Relaxed structures: Pnma NiGe(001) on Pnma NiSi(001)

1 cell of NiGe(001) on 1 of NiSi(001), with [010] along [010]; the film is strained by −2.8% and −3.9% in the plane and +4.5% along its normal. The learned potential PET-MAD placed the film on the substrate, for up to three pairs of terminations. DFT then relaxed up to 6 Å on each side of the interface, with the rest of the substrate held and the rest of the film rigid, and the same atoms of each slab alone.

The interface (8 Ge, 18 Ni and 10 Si atoms), relaxed in r2SCAN+rVV10:
36
Lattice="3.3285 0 0 0 5.109 0 0 0 38.4" pbc="T T F"
Si 2.498 0.936 6.873
Ni 0.832 2.421 7.289
Ni 0.833 5.022 7.952
Si 2.496 3.463 8.427
Si 0.832 1.612 9.444
Ni 2.496 0.024 9.999
Ni 2.496 2.599 10.66
Si 0.833 4.193 11.257
Si 2.496 0.914 12.171
Ni 0.832 2.513 12.76
Ni 0.832 5.068 13.442
Si 2.496 3.469 14.031
Si 0.832 1.641 14.954
Ni 2.496 0.042 15.542
Ni 2.496 2.594 16.224
Si 0.831 4.193 16.807
Si 2.496 0.915 17.735
Ni 0.831 2.523 18.322
Ni 0.831 5.041 18.988
Si 2.495 3.497 19.628
Ge 0.83 1.605 20.574
Ni 2.494 5.105 21.212
Ni 2.494 2.597 21.875
Ge 0.83 4.142 22.601
Ge 2.494 0.993 23.544
Ni 0.829 2.545 24.265
Ni 0.829 5.09 24.884
Ge 2.494 3.552 25.634
Ge 0.829 1.564 26.559
Ni 2.493 0.038 27.325
Ni 2.493 2.581 27.896
Ge 0.83 4.106 28.638
Ge 2.496 1.022 29.631
Ni 0.831 2.533 30.319
Ni 0.83 5.054 30.852
Ge 2.497 3.587 31.552

The strained slab of Pnma NiGe(001) alone (8 Ge and 8 Ni atoms), relaxed in r2SCAN+rVV10:
16
Lattice="3.3285 0 0 0 5.109 0 0 0 24" pbc="T T F"
Ge 0.826 1.573 6.435
Ni 2.49 0.083 7.265
Ni 2.49 2.562 7.771
Ge 0.826 4.098 8.451
Ge 2.49 1.005 9.459
Ni 0.826 2.546 10.201
Ni 0.826 5.089 10.797
Ge 2.49 3.559 11.541
Ge 0.826 1.563 12.472
Ni 2.491 0.037 13.238
Ni 2.491 2.58 13.809
Ge 0.827 4.105 14.551
Ge 2.494 1.021 15.544
Ni 0.829 2.532 16.233
Ni 0.828 5.053 16.765
Ge 2.494 3.586 17.466
